Relaxed surfaces of NaSiB3 (R-3m)

Miller indices refer to the conventional cell with roughly a = 5.1 Å, c = 16.0 Å. A slab's termination, or an adsorbate's site, needn't be the most stable one. Unless it was free, the lattice is the bulk crystal's, which may come from another functional.

A (02-21) slab (30 B, 10 Na and 10 Si atoms), relaxed in r2SCAN:
50
Lattice="5.0547 0 0 -2.5274 10.7553 0 0 0 25.984" pbc="T T F"
Na 2.527 0.732 7.756
B 2.527 5.318 7.89
Si 0 7.78 8.276
B 1.591 6.51 8.555
B 3.464 6.51 8.555
Na 2.527 9.046 8.927
B 1.595 4.693 9.086
B 3.46 4.693 9.086
Si 0 1.132 9.39
Si 0 3.609 9.789
B 0 9.357 9.763
B 2.527 5.937 9.899
B 1.646 0.1 10.278
B 3.409 0.1 10.278
Na 0 6.716 10.734
Na 2.527 2.836 11.06
B -0.898 9.378 11.264
B 0.898 9.378 11.264
B 0 4.023 11.827
B 0 10.729 11.827
Si 2.527 6.183 11.918
Si 2.527 8.516 12.155
Na 0 0.937 12.338
B -0.874 5.29 12.679
B 0.874 5.29 12.679
B 0.874 3.683 13.305
B 4.18 3.683 13.305
Na 0 8.037 13.646
Si 2.527 0.458 13.829
Si 2.527 2.791 14.066
B 0 4.951 14.157
B 2.527 9 14.157
B -1.629 10.351 14.72
B 1.629 10.351 14.72
Na 2.527 6.138 14.924
Na 0 2.257 15.25
B -1.646 8.874 15.706
B 1.646 8.874 15.706
B 2.527 3.036 16.085
Si 0 5.365 16.195
B 2.527 10.372 16.221
Si 0 7.842 16.594
B 1.595 4.28 16.898
B 3.46 4.28 16.898
Na 0 10.683 17.057
B 1.591 2.464 17.429
B 3.464 2.464 17.429
Si 0 1.193 17.708
B 2.527 3.655 18.094
Na 2.527 8.242 18.228

A (11-23) slab (30 B, 10 Na and 10 Si atoms), relaxed in r2SCAN:
50
Lattice="6.0748 0 0 2.1029 8.4987 0 0 0 26.1512" pbc="T T F"
Na 3.249 8.179 7.713
B 3.967 4.766 7.806
Si 0.981 2.957 8.069
B 2.492 4.263 8.057
Na 4.061 1.905 8.332
B 5.421 4.146 8.456
B 4.878 5.819 8.766
B 3.153 5.639 9.044
Si 5.939 7.517 9.047
B 4.265 4.376 9.642
B 1.494 1.689 9.691
B 2.648 0.362 10.141
Si 1.95 7.001 10.113
Na 1.086 4.295 10.347
B 0.934 0.211 10.454
B 2.665 1.884 11.015
B 0.938 1.749 11.332
Si 3.842 3.505 11.42
Na 4.829 6.317 11.515
B 2.015 0.478 11.805
B 1.722 6.1 11.982
Na 4.87 0.31 12.196
Si 5.903 3.016 12.514
B 2.719 4.785 12.579
B 7.049 4.729 12.814
B 2.764 6.372 13.337
B 7.094 6.316 13.572
Si 3.909 8.085 13.637
Na 2.839 2.292 13.955
B 2.016 5.001 14.169
B 5.695 2.123 14.346
Na 4.984 4.784 14.636
Si 5.971 7.596 14.731
B 0.697 0.852 14.819
B 5.044 0.718 15.137
B 0.701 2.39 15.698
Na 2.652 6.806 15.804
B 5.061 2.239 16.01
Si 1.788 4.1 16.039
B 6.216 0.913 16.461
B 5.548 6.725 16.509
Si 3.874 3.584 17.104
B 6.659 5.462 17.107
B 4.935 5.281 17.385
B 4.392 6.955 17.695
Na 3.649 0.697 17.819
B 7.321 6.837 18.094
Si 2.757 8.143 18.082
B 5.846 6.335 18.345
Na 6.564 2.922 18.438

A (20-25) slab (72 B, 24 Na and 24 Si atoms), relaxed in r2SCAN:
120
Lattice="10.1094 0 0 -2.5274 12.9142 0 0 0 25.492" pbc="T T F"
Na 2.469 6.368 6.919
Na 5.051 9.501 6.857
B 2.679 12.731 7.582
B 7.44 12.713 7.592
Na 0.012 10.396 7.67
B 4.206 12.064 7.826
B 5.91 12.061 7.829
Na 7.579 1.786 8.045
Na 2.524 2.568 8.053
Si 7.551 8.926 8.11
Si 2.567 8.964 8.06
B 2.747 11.116 8.226
B 7.367 11.098 8.241
Si 0.477 4.927 8.479
Si 4.559 4.939 8.486
B -0.029 0.976 8.695
B 5.078 0.992 8.676
B -1.742 12.27 9.039
B 1.749 12.284 9.028
B -0.868 8.228 9.166
B 4.167 8.245 9.22
B 5.915 8.196 9.193
B 0.901 8.269 9.187
B 6.727 12.35 9.344
B 3.385 12.36 9.334
Na 7.579 5.614 9.544
B 0.053 6.706 9.454
B 5.001 6.678 9.499
Si -0.059 2.856 9.636
Si 5.103 2.856 9.623
Si 0.004 12.455 10.099
Si 5.053 12.464 10.43
B 0.008 8.948 10.521
B 5.055 8.93 10.546
Na 2.549 9.9 10.589
Na 7.568 9.889 10.59
B 1.671 2.788 10.821
B 3.406 2.78 10.83
B -0.86 7.473 10.796
B 0.896 7.487 10.797
B 4.161 7.47 10.826
B 5.921 7.453 10.825
B 6.697 2.789 10.884
B 8.429 2.796 10.875
B 2.529 1.302 11.167
B 7.574 1.336 11.317
Na 0.048 0.072 11.69
Na 5.008 0.103 11.659
Si 0.011 10.606 11.671
Na 0.051 4.914 11.826
Na 5.007 4.896 11.835
Si 5.052 10.547 11.763
Si 2.522 7.309 12.046
Si 7.59 7.302 12.044
B 2.545 3.635 12.115
B 7.558 3.665 12.158
B 1.645 2.154 12.432
B 3.404 2.125 12.457
B 6.688 2.18 12.52
B 8.462 2.209 12.497
B 6.703 10.441 12.925
B -1.633 10.47 12.902
B 1.652 10.525 12.965
B 3.41 10.497 12.99
B 2.511 9.016 13.307
B 7.607 8.985 13.264
Si 2.533 5.342 13.377
Si 7.575 5.349 13.378
Na 5.004 7.737 13.597
Na 0.049 7.755 13.588
Si 0.003 2.104 13.659
Na 5.007 12.578 13.732
Si 5.044 2.044 13.751
Na 0.048 12.547 13.762
B 7.591 11.314 14.105
B 2.526 11.348 14.255
B -1.641 9.861 14.538
B 6.735 9.854 14.547
B -0.865 5.197 14.597
B 0.894 5.181 14.596
B 4.16 5.164 14.626
B 5.916 5.177 14.627
B 1.65 9.871 14.592
B 3.385 9.863 14.602
Na 2.507 2.75 14.833
Na 7.597 2.761 14.832
B 0.001 3.72 14.876
B 5.048 3.703 14.901
Si 0.003 0.186 14.992
Si 5.051 0.196 15.323
Si -0.048 9.794 15.799
Si 5.114 9.795 15.786
B 0.054 5.972 15.923
Na 7.587 7.037 15.878
B 5.002 5.944 15.968
B 1.67 0.291 16.088
B 8.438 0.301 16.078
B 0.889 4.406 16.202
B 4.154 4.381 16.235
B -0.859 4.454 16.229
B 5.923 4.422 16.256
B 3.307 0.366 16.394
B 6.798 0.38 16.383
B -0.025 11.659 16.745
B 5.085 11.675 16.728
Si 0.497 7.712 16.936
Si 4.58 7.723 16.944
B 2.309 1.535 17.196
B 7.799 1.552 17.181
Si 7.614 3.724 17.312
Si 2.489 3.686 17.362
Na 2.531 10.082 17.369
Na 7.585 10.863 17.377
B 0.849 0.585 17.596
B 9.256 0.588 17.592
Na 5.043 2.254 17.752
B -0.151 12.833 17.841
B 5.197 12.852 17.829
Na 2.586 6.282 18.502
Na 0.004 3.148 18.564

A (01-18) slab (36 B, 12 Na and 12 Si atoms), relaxed in r2SCAN:
60
Lattice="5.0547 0 0 0 12.8318 0 0 0 26.0471" pbc="T T F"
B 0 7.058 7.564
Si 2.527 4.69 7.909
Na 0 3.083 8
B 0.922 5.815 8.039
B 4.133 5.815 8.039
Na 0 10.296 8.7
B 0.917 7.488 8.875
B 4.138 7.488 8.875
B 2.527 3.176 9.211
Si 2.527 8.682 9.175
Si 0 0.663 9.545
B 0 6.104 9.506
B 1.645 1.855 9.878
B 3.41 1.855 9.878
Na 2.527 12.127 9.925
B 1.64 3.408 10.714
B 3.414 3.408 10.714
Na 2.527 6.157 10.776
Si 0 4.608 10.99
B 0 12.123 11.052
B 2.527 2.053 11.399
Si 2.527 9.563 11.363
Na 0 8.145 11.672
B 0.877 10.743 11.681
B 4.178 10.743 11.681
Na 0 2.04 12.48
B 0.88 12.254 12.567
B 4.175 12.254 12.567
Si 2.527 0.607 12.89
B 2.527 8.156 12.859
Si 0 5.587 13.157
B 0 10.87 13.188
B 1.648 6.772 13.48
B 3.407 6.772 13.48
Na 2.527 4.154 13.567
B 1.65 8.282 14.366
B 3.404 8.282 14.366
Na 2.527 10.881 14.375
B 0 4.141 14.648
Si 0 9.462 14.685
B 2.527 6.903 14.995
Si 2.527 1.585 15.058
Na 0 0.036 15.271
B 0.887 2.786 15.334
B 4.168 2.786 15.334
Na 0 6.898 16.122
B 0.883 4.339 16.169
B 4.172 4.339 16.169
B 2.527 0.089 16.541
Si 2.527 5.531 16.502
B 0 3.017 16.836
Si 0 10.344 16.872
B 1.611 11.537 17.172
B 3.444 11.537 17.172
Na 2.527 8.73 17.347
B 1.605 0.379 18.008
B 3.449 0.379 18.008
Na 2.527 3.11 18.047
Si 0 1.503 18.138
B 2.527 11.967 18.483

A (12-35) slab (42 B, 14 Na and 14 Si atoms), relaxed in r2SCAN:
70
Lattice="6.0748 0 0 2.1029 13.2071 0 0 0 25.993" pbc="T T F"
B 4.032 10.54 7.992
Na 4.912 2.972 8.322
B 2.547 10.102 8.32
Si 7.105 8.812 8.533
Si 3.876 0.223 8.732
B 5.477 10.03 8.739
Na 1.097 5.767 8.775
Na 4.054 7.825 8.788
B 4.932 11.733 8.77
B 1.633 2.844 9.091
B 3.219 11.596 9.051
B 2.788 1.739 9.605
Si 8.084 13.097 9.808
B 0.993 1.572 9.894
B 4.339 10.461 9.878
B 2.783 3.5 10.128
Si 3.879 5.228 10.112
B 1.531 7.899 10.381
B 0.951 3.454 10.471
Na 7.202 10.524 10.539
B 2.66 6.662 11.039
B 2.043 2.263 11.102
Si 5.867 4.891 11.366
B 7.021 6.581 11.389
Na 4.849 12.73 11.359
Na 4.944 2.096 11.651
B 2.695 8.302 11.653
Si 3.87 9.957 11.769
B 7.798 12.591 11.816
B 7.044 8.229 11.986
B 2.037 7.054 12.666
B 2.739 11.441 12.668
Na 2.84 4.401 12.841
Si 5.949 9.664 12.907
B 7.066 11.405 12.903
Si 1.761 1.683 13.086
B 2.746 13.149 13.089
Na 4.87 6.946 13.152
B 5.672 4.293 13.327
B 7.073 13.113 13.325
B 0.666 3.118 14.007
Si 3.84 1.39 14.224
B 2.014 11.964 14.177
B 5.014 3.046 14.34
Na 2.766 9.251 14.342
B 6.764 4.766 14.604
Si 1.842 6.456 14.627
Na 4.964 11.824 14.634
B 5.667 9.084 14.891
B 5.05 4.685 14.954
Na 0.508 0.823 15.453
B 6.759 7.893 15.522
B 6.179 3.448 15.611
Si 3.83 6.119 15.881
B 4.926 7.847 15.865
B 3.371 0.886 16.115
B 6.717 9.775 16.099
Si 7.803 11.457 16.185
B 4.922 9.608 16.388
B 6.077 8.503 16.902
B 6.594 12.958 16.942
Na 3.656 3.522 17.205
Na 6.613 5.58 17.218
B 4.881 12.821 17.223
B 2.232 1.317 17.254
Si 3.834 11.124 17.261
Si 0.605 2.535 17.46
B 5.163 1.245 17.673
Na 2.798 8.375 17.671
B 3.678 0.807 18.001

A (01-12) slab (18 B, 6 Na and 6 Si atoms), relaxed in r2SCAN with the first 10 atoms held:
30
Lattice="5.0547 0 0 0 6.0748 0 0 0 25.8742" pbc="T T F"
Na 2.527 0.992 11.249
Na 0 4.849 11.698
B 0 1.73 12.162
Si 2.527 3.868 12.824
B 0.878 2.738 13.292
B 4.177 2.738 13.292
B 0.878 1 13.495
B 4.177 1 13.495
Si 2.527 5.945 13.962
B 0 2.007 14.625
Na 0 3.551 7.363
Na 2.527 0.967 7.782
B 2.527 3.731 8.355
Si 0 5.999 8.976
B 1.649 4.845 9.401
B 3.406 4.845 9.401
B 1.638 3.11 9.705
B 3.417 3.11 9.705
Si 0 1.979 10.118
B 2.527 4.151 10.775
Na 0 4.937 15.007
Na 2.527 2.756 15.583
B 2.527 5.61 16.018
Si 0 1.7 16.668
B 1.613 0.611 17.053
B 3.441 0.611 17.053
B 1.606 4.867 17.295
B 3.449 4.867 17.295
Si 0 3.774 17.668
B 2.527 5.922 18.153

A (01-12) slab (18 B, 6 Na and 6 Si atoms), relaxed in r2SCAN:
30
Lattice="5.0547 0 0 0 6.0748 0 0 0 25.8889" pbc="T T F"
Na 0 5.02 7.325
B 0 1.706 8.193
Si 2.527 3.944 8.378
B 0.922 2.833 8.979
B 4.133 2.833 8.979
B 0.963 1.019 9.305
B 4.092 1.019 9.305
Si 2.527 5.906 9.701
B 0 2.094 10.28
Na 0 4.941 10.798
Na 2.527 2.789 11.186
B 2.527 5.673 11.721
Si 0 1.755 12.358
B 1.652 0.634 12.82
B 3.403 0.634 12.82
B 1.652 4.973 13.069
B 3.403 4.973 13.069
Si 0 3.852 13.531
B 2.527 6.009 14.168
Na 2.527 2.818 14.703
Na 0 0.666 15.091
B 0 3.513 15.608
Si 2.527 5.776 16.188
B 0.963 4.588 16.584
B 4.092 4.588 16.584
B 0.922 2.774 16.91
B 4.133 2.774 16.91
Si 2.527 1.663 17.511
B 0 3.901 17.696
Na 0 0.587 18.564

A (01-15) slab (24 B, 8 Na and 8 Si atoms), relaxed in r2SCAN:
40
Lattice="5.0547 0 0 2.5274 9.0342 0 0 0 24.9121" pbc="T T F"
B 2.527 0.606 7.63
Na 2.527 3.938 8.066
Si 2.527 7.332 8.282
B 4.112 8.535 8.333
B 5.996 8.534 8.333
B 1.612 1.3 8.822
B 3.441 1.299 8.822
Si 5.054 2.529 8.859
Na 5.054 6.006 8.883
B 2.527 0.076 9.713
B 2.527 6.23 9.984
Si 5.054 3.818 10.828
Na 5.054 0.312 10.854
B 1.647 5.044 10.902
B 3.407 5.044 10.901
Na 2.527 2.481 11.401
B 3.408 6.721 11.424
B 6.701 6.721 11.424
Si 5.054 7.945 11.477
B 2.527 5.512 12.338
B 5.055 2.735 12.574
Si 2.528 0.302 13.436
B 0.881 1.527 13.488
B 4.174 1.527 13.488
Na 5.055 5.766 13.511
B 4.175 3.204 14.011
B 5.935 3.204 14.01
Si 2.528 4.43 14.084
Na 2.528 7.935 14.058
B 5.055 2.018 14.928
B 5.055 8.171 15.199
Na 2.528 2.242 16.029
Si 2.528 5.719 16.053
B 4.141 6.948 16.09
B 5.97 6.948 16.091
Si 5.055 0.916 16.63
B 4.113 8.747 16.579
B 5.997 8.747 16.579
Na 5.055 4.309 16.846
B 5.055 7.642 17.283

A (02-27) slab (42 B, 14 Na and 14 Si atoms), relaxed in r2SCAN with the first 28 atoms held:
70
Lattice="5.0547 0 0 2.5274 14.7607 0 0 0 26.7507" pbc="T T F"
B 2.527 2.457 11.44
B 1.65 7.644 11.668
B 3.405 7.644 11.668
Si 5.055 6.432 11.825
Si 5.055 10.588 11.766
B 1.65 9.375 11.923
B 3.405 9.375 11.923
B 2.527 14.562 12.15
Na 5.055 2.933 12.514
Na 2.527 5.191 12.657
B 2.527 8.323 13.02
B 3.405 13.51 13.248
B 6.704 13.51 13.248
Si 2.527 1.693 13.346
Si 5.055 12.298 13.405
B 0.878 0.48 13.503
B 4.177 0.48 13.503
B 5.055 5.667 13.73
Na 5.055 8.799 14.094
Na 2.527 11.057 14.237
B 2.527 14.189 14.6
B 0.878 4.615 14.828
B 4.177 4.615 14.828
Si 2.527 7.558 14.926
Si 2.527 3.403 14.985
B 4.177 6.346 15.083
B 5.932 6.346 15.083
B 5.055 11.533 15.31
B 5.055 11.593 7.663
Na 2.527 0.337 7.752
Na 5.055 2.811 8.005
B 4.125 10.607 8.543
B 5.984 10.607 8.543
Si 2.527 13.66 8.589
Na 2.527 5.518 8.678
B 4.139 12.468 8.725
B 5.97 12.468 8.725
Si 2.527 9.468 8.753
B 2.527 2.723 8.973
Na 5.055 8.068 9.454
B 5.055 11.409 9.811
B 1.641 1.764 10.125
B 3.413 1.764 10.125
Si 5.055 0.575 10.249
Si 5.055 4.764 10.167
B 1.65 3.51 10.296
B 3.405 3.51 10.296
B 2.527 8.635 10.575
Na 2.527 11.855 10.928
Na 5.055 14.106 11.063
Na 5.055 14.725 15.734
Na 5.055 2.257 15.773
B 5.055 5.332 16.179
B 4.136 10.425 16.371
B 5.973 10.425 16.371
Si 2.527 13.425 16.502
Si 2.527 9.193 16.61
B 4.122 12.254 16.585
B 5.987 12.254 16.585
B 2.527 2.63 16.941
Na 2.527 5.817 17.254
B 5.055 11.269 17.447
Na 5.055 7.976 17.636
Si 5.055 0.45 17.981
B 1.62 1.569 18.002
B 3.435 1.569 18.002
Si 5.055 4.596 18.071
B 1.595 3.423 18.233
B 3.46 3.423 18.233
B 2.527 2.412 19.093

A (02-27) slab (42 B, 14 Na and 14 Si atoms), relaxed in r2SCAN:
70
Lattice="5.0547 0 0 2.5274 14.7607 0 0 0 26.7507" pbc="T T F"
B 5.055 11.584 7.687
Na 2.527 0.238 7.751
Si 2.528 13.662 8.536
B 4.113 10.604 8.559
B 5.997 10.604 8.56
Si 2.528 9.409 8.704
B 4.144 12.46 8.755
B 5.966 12.46 8.755
Na 2.527 6.058 9.06
B 2.527 2.699 9.253
Na 5.055 8.187 9.511
B 5.055 11.393 9.826
Si 5.054 4.84 10.061
B 1.569 1.758 10.168
B 3.485 1.758 10.168
Si 5.054 0.516 10.263
B 1.605 3.601 10.293
B 3.449 3.601 10.293
B 2.527 8.637 10.579
Na 2.527 11.801 10.881
Na 5.055 14.02 11.067
B 2.527 2.571 11.38
B 1.647 7.628 11.687
B 3.408 7.628 11.687
Si 5.055 6.405 11.819
Si 5.055 10.567 11.762
B 1.649 9.364 11.918
B 3.406 9.364 11.918
B 2.527 14.513 12.153
Na 5.054 3.039 12.471
Na 2.527 5.233 12.633
B 2.527 8.33 13.024
Si 2.527 1.7 13.307
B 3.405 13.5 13.28
B 6.704 13.5 13.28
Si 5.055 12.29 13.444
B 0.878 0.49 13.47
B 4.177 0.49 13.47
B 5.055 5.661 13.727
Na 5.055 8.757 14.118
Na 2.528 10.951 14.28
B 2.527 14.237 14.598
B 0.879 4.627 14.832
B 4.176 4.627 14.832
Si 2.527 7.585 14.932
Si 2.527 3.423 14.989
B 4.174 6.363 15.064
B 5.935 6.363 15.064
B 5.055 11.419 15.371
Na 5.055 14.731 15.684
Na 5.055 2.189 15.869
B 5.055 5.353 16.172
B 4.133 10.389 16.458
B 5.977 10.389 16.458
Si 2.528 13.474 16.487
B 4.097 12.232 16.583
B 6.013 12.232 16.583
Si 2.528 9.15 16.69
B 2.527 2.597 16.925
Na 2.527 5.803 17.24
B 5.055 11.291 17.498
Na 5.055 7.932 17.691
B 1.616 1.531 17.995
B 3.438 1.531 17.995
Si 5.054 4.581 18.047
Si 5.054 0.328 18.215
B 1.585 3.386 18.191
B 3.469 3.387 18.191
Na 5.055 13.752 18.999
B 2.527 2.407 19.063

A (11-29) slab (48 B, 16 Na and 16 Si atoms), relaxed in r2SCAN:
80
Lattice="8.755 0 0 -1.4592 9.2669 0 0 0 26.6023" pbc="T T F"
Na 2.943 0.868 7.415
Si 0.067 1.111 7.692
B 5.492 2.152 8.047
B 0.939 2.796 8.086
B 6.982 1.593 8.369
B 0.406 4.513 8.54
Si 7.262 4.99 8.618
Na 4.225 5.269 8.682
Na 6.007 8.054 8.662
B 1.802 3.928 8.786
B 5.339 0.764 8.876
B 6.351 3.207 9.005
Si 2.944 8.3 9.209
B 0.993 0.235 9.338
B 4.784 2.469 9.523
B 1.033 8.776 9.839
B 6.294 1.748 9.987
Si 2.893 2.855 10.145
B -0.485 8.075 10.343
Na 1.442 6.16 10.415
B 1.988 1.059 10.511
Na -0.097 3.047 10.606
Si 7.313 6.293 10.635
B 3.889 7.412 10.765
B 0.457 0.353 10.992
B 5.405 6.711 11.268
B 0.518 8.908 11.531
Si 7.29 0.761 11.568
Na 4.384 0.929 11.838
Na 5.814 4.049 11.788
B 3.885 5.994 11.784
B 4.891 8.253 11.919
Si 2.911 4.219 12.092
B -0.509 5.375 12.22
B 3.376 7.529 12.446
B 1.006 4.645 12.709
B 4.899 6.826 12.948
Si 1.48 7.966 13.093
B -0.516 3.932 13.216
Na 1.458 1.956 13.298
Na 7.297 8.152 13.304
B 0.516 6.177 13.386
Si 7.275 2.143 13.51
B 3.856 3.282 13.655
B 7.749 5.463 13.893
B 5.379 2.579 14.156
B 0.509 4.733 14.383
Si 5.844 5.889 14.51
B 3.864 1.855 14.683
B 4.87 4.114 14.818
Na 2.941 6.06 14.814
Na 4.371 9.18 14.764
Si 2.924 0.08 15.034
B 8.237 1.2 15.071
B 3.35 3.397 15.334
B 1.002 0.488 15.611
B 4.866 2.696 15.837
Si 1.442 3.815 15.967
Na 0.097 7.061 15.996
B 6.767 9.05 16.091
Na 7.313 3.948 16.187
B 0.485 2.033 16.259
Si 5.862 7.253 16.458
B 2.461 8.36 16.615
B 7.722 1.332 16.763
B 3.971 7.639 17.079
B 0.467 0.606 17.264
Si 5.811 1.808 17.393
B 2.404 6.901 17.597
B 4.875 0.078 17.726
B 6.953 6.18 17.817
Na 2.748 2.054 17.94
Na 4.53 4.839 17.92
Si 1.493 5.119 17.984
B -0.406 5.596 18.063
B 1.773 8.516 18.233
B -0.939 7.312 18.517
B 3.263 7.956 18.555
Si -0.067 8.997 18.91
Na 5.812 9.24 19.188
